Relaxed surfaces of LiB6 (Pm-3m)

Miller indices refer to the conventional cell with roughly a = 4.1 Å. A slab's termination, or an adsorbate's site, needn't be the most stable one. Unless it was free, the lattice is the bulk crystal's, which may come from another functional.

A (100) slab with N added as an adsorbate (24 B, 4 Li and 1 N atoms), relaxed in RPBE with the first 15 atoms held:
29
Lattice="5.8875 0 0 0 5.8875 0 0 0 22.3861" pbc="T T F"
B 2.944 0 6.938
B 0 2.944 6.938
Li 0 0 7.038
B 2.05 0.911 7.969
B 3.838 0.911 7.969
B 0.911 2.05 7.969
B 4.977 2.05 7.969
B 0.911 3.838 7.969
B 4.977 3.838 7.969
B 2.05 4.977 7.969
B 3.838 4.977 7.969
B 2.944 0 9.122
B 0 2.944 9.122
Li 0 0 9.943
Li 2.944 2.944 9.943
B 2.946 0.096 10.815
B 0.001 3.116 10.814
B 2.055 1.087 11.92
B 3.845 1.08 11.923
B 0.912 2.224 11.998
B 4.987 2.218 12.001
B 0.874 4.045 11.953
B 5.01 4.037 11.956
B 2.026 5.193 12.069
B 3.857 5.185 12.069
B 0.004 3.117 13.028
B 2.949 0.397 13.226
Li 2.941 3.025 13.181
N 2.939 4.941 13.5

A (100) slab with N added as an adsorbate (24 B, 4 Li and 1 N atoms), relaxed in RPBE with the first 15 atoms held:
29
Lattice="5.8875 0 0 0 5.8875 0 0 0 22.3861" pbc="T T F"
B 2.944 0 6.938
B 0 2.944 6.938
Li 0 0 7.038
B 2.05 0.911 7.969
B 3.838 0.911 7.969
B 0.911 2.05 7.969
B 4.977 2.05 7.969
B 0.911 3.838 7.969
B 4.977 3.838 7.969
B 2.05 4.977 7.969
B 3.838 4.977 7.969
B 2.944 0 9.122
B 0 2.944 9.122
Li 0 0 9.943
Li 2.944 2.944 9.943
B 0.002 2.85 10.815
B 2.949 5.647 10.81
B 0.885 1.817 11.889
B 5.01 1.818 11.892
B 2.01 0.658 11.961
B 3.885 0.659 11.963
B 2.065 4.761 11.989
B 3.83 4.763 11.992
B 0.902 3.621 12.099
B 4.993 3.622 12.103
Li 2.946 2.619 12.956
B 2.945 5.727 13.028
B 0.007 2.458 13.215
N 0.007 3.794 13.547

A (100) slab (24 B and 4 Li atoms), relaxed in RPBE with the first 15 atoms held:
28
Lattice="5.8875 0 0 0 5.8875 0 0 0 22.3861" pbc="T T F"
B 2.944 0 6.938
B 0 2.944 6.938
Li 0 0 7.038
B 2.05 0.911 7.969
B 3.838 0.911 7.969
B 0.911 2.05 7.969
B 4.977 2.05 7.969
B 0.911 3.838 7.969
B 4.977 3.838 7.969
B 2.05 4.977 7.969
B 3.838 4.977 7.969
B 2.944 0 9.122
B 0 2.944 9.122
Li 0 0 9.943
Li 2.944 2.944 9.943
B 2.973 0.055 10.834
B 0.029 3.007 10.835
B 2.067 0.96 11.971
B 3.888 0.955 11.965
B 0.929 2.098 11.98
B 5.027 2.094 11.987
B 0.922 3.921 11.972
B 5.026 3.918 11.979
B 2.061 5.059 11.989
B 3.887 5.057 11.983
Li 2.974 3.009 12.889
B 2.977 0.069 13.007
B 0.034 3.007 13.009
